Relaxed structures from a DFT study of the aqueous half-reaction [IrCl3(H2O)3]⁺ + e⁻ ⇌ [IrCl3(H2O)3]

They can include metastable forms and fragments. Learned potentials proposed many of the starting structures.

A dissolved species (3 Cl, 6 H, 1 Ir and 3 O atoms, charge +1, doublet), relaxed in B3LYP-D4 in a continuum of water:
13
pbc="F F F"
Ir -0.114 0.68 -0.209
Cl 1.677 2.026 0.129
Cl -1.596 2.173 0.73
Cl -0.526 1.453 -2.32
O -1.632 -0.725 -0.414
O 0.127 -0.165 1.698
O 1.117 -0.806 -1.065
H -2.021 -1.052 0.42
H -1.396 -1.51 -0.947
H 0.913 -0.73 1.82
H 0.08 0.438 2.464
H 1.628 -0.547 -1.855
H 1.744 -1.235 -0.452

A dissolved species (3 Cl, 6 H, 1 Ir and 3 O atoms, charge +1, doublet), relaxed in B3LYP-D4 in a continuum of water:
13
pbc="F F F"
Ir -0.187 0.459 -0.499
Cl -1.565 2.231 -0.228
Cl 1.402 1.764 -1.589
Cl -1.086 -0.237 -2.459
O -1.525 -0.825 0.537
O 1.148 -1.136 -0.501
O 0.737 0.933 1.309
H 1.654 1.261 1.231
H -2.473 -0.705 0.337
H 0.764 -2.029 -0.415
H 0.744 0.21 1.966
H 1.834 -1.167 -1.195
H -1.448 -0.759 1.507

A dissolved species (3 Cl, 6 H, 1 Ir and 3 O atoms, charge +1, doublet), relaxed in B3LYP-D4 in a continuum of water:
13
pbc="F F F"
Ir -0.297 0.116 -0.37
Cl 1.757 0.7 -1.282
Cl -1.454 0.696 -2.241
Cl -2.193 -0.552 0.785
O 0.746 -0.421 1.377
O -0.077 -1.789 -1.134
O -0.543 2.034 0.351
H 1.318 0.271 1.759
H 1.282 -1.235 1.311
H 0.667 -2.291 -0.746
H -0.867 -2.353 -1.023
H -0.356 2.125 1.306
H 0.017 2.699 -0.093

A dissolved species (3 Cl, 6 H, 1 Ir and 3 O atoms, charge +1, doublet), relaxed in B3LYP-D4 in a continuum of water:
13
pbc="F F F"
Ir -0.116 0.381 0.28
Cl -0.462 -1.339 1.803
Cl -0.709 2 1.765
Cl 0.307 1.891 -1.425
O 0.451 -1.096 -1.107
O -2.089 0.242 -0.312
O 1.847 0.555 0.898
H 1.193 -1.669 -0.834
H -2.384 0.984 -0.876
H 2.027 0.146 1.768
H -2.293 -0.57 -0.817
H 2.49 0.154 0.281
H -0.263 -1.681 -1.424

A dissolved species (3 Cl, 6 H, 1 Ir and 3 O atoms, charge +1, doublet), relaxed in B3LYP-D4 in a continuum of water:
13
pbc="F F F"
Ir -0.354 -0.307 0.147
Cl -2.141 -1.64 0.601
Cl -1.167 0.305 -1.942
Cl 0.673 -0.744 2.177
O -1.36 1.285 0.99
O 1.311 0.917 -0.243
O 0.619 -1.931 -0.679
H -1.252 1.346 1.96
H -1.095 2.156 0.636
H 1.792 0.739 -1.073
H 1.148 1.878 -0.203
H 0.254 -2.222 -1.537
H 1.572 -1.781 -0.834

A dissolved species (3 Cl, 6 H, 1 Ir and 3 O atoms, charge +1, doublet), relaxed in B3LYP-D4 in a continuum of water:
13
pbc="F F F"
Ir -0.106 0.327 0.219
Cl -0.309 -1.55 1.572
Cl -0.725 1.756 1.877
Cl 0.187 2.02 -1.336
O 0.466 -0.974 -1.332
O -2.081 0.171 -0.361
O 1.887 0.474 0.723
H 1.342 -1.392 -1.226
H -2.206 -0.313 -1.201
H 2.249 1.381 0.752
H -2.659 -0.273 0.29
H 2.125 0.056 1.574
H -0.169 -1.682 -1.552

A dissolved species with 12 outer waters (3 Cl, 30 H, 1 Ir and 15 O atoms, charge +1, doublet), relaxed in B3LYP-D4 in a continuum of water:
49
pbc="F F F"
Ir -2.224 -0.088 -0.211
Cl -2.033 2.074 -0.969
Cl -3.698 0.562 1.503
Cl -3.987 -0.629 -1.571
O -2.255 -1.976 0.57
O -0.568 0.166 0.954
O -0.903 -0.735 -1.715
H -2.083 -1.987 1.581
H -1.584 -2.593 0.121
H 0.247 0.46 0.435
H -0.603 0.472 1.928
H -1.157 -0.411 -2.649
H 0.006 -0.362 -1.531
O -1.443 0.094 -4.099
H -0.931 0.941 -4.207
H -2.375 0.341 -4.198
O 1.279 0.485 -0.794
H 1.51 1.326 -1.262
H 2.111 -0.005 -0.576
O -0.001 2.369 -4.332
H 0.55 2.391 -5.129
H 0.624 2.515 -3.582
O -0.739 0.707 3.445
H 0.106 0.843 3.902
H -1.258 1.547 3.549
O -1.816 -1.951 3.117
H -1.496 -1.053 3.342
H -1.069 -2.551 3.337
O 1.708 2.763 -2.193
H 1.481 3.567 -1.701
H 2.643 2.892 -2.496
O 1.162 -2.27 1.313
H 0.538 -1.522 1.35
H 1.006 -2.769 2.147
O 4.271 2.987 -3.092
H 4.374 3.669 -3.775
H 4.911 3.232 -2.405
O -2.372 2.855 3.375
H -2.885 2.445 2.652
H -1.969 3.643 2.978
O 3.3 -1.148 0.015
H 2.656 -1.622 0.594
H 3.94 -0.746 0.622
O 0.394 -3.601 3.614
H 0.263 -4.561 3.55
H 0.861 -3.464 4.454
O -0.427 -3.404 -0.614
H 0.282 -3.119 0.014
H -0.347 -2.785 -1.36
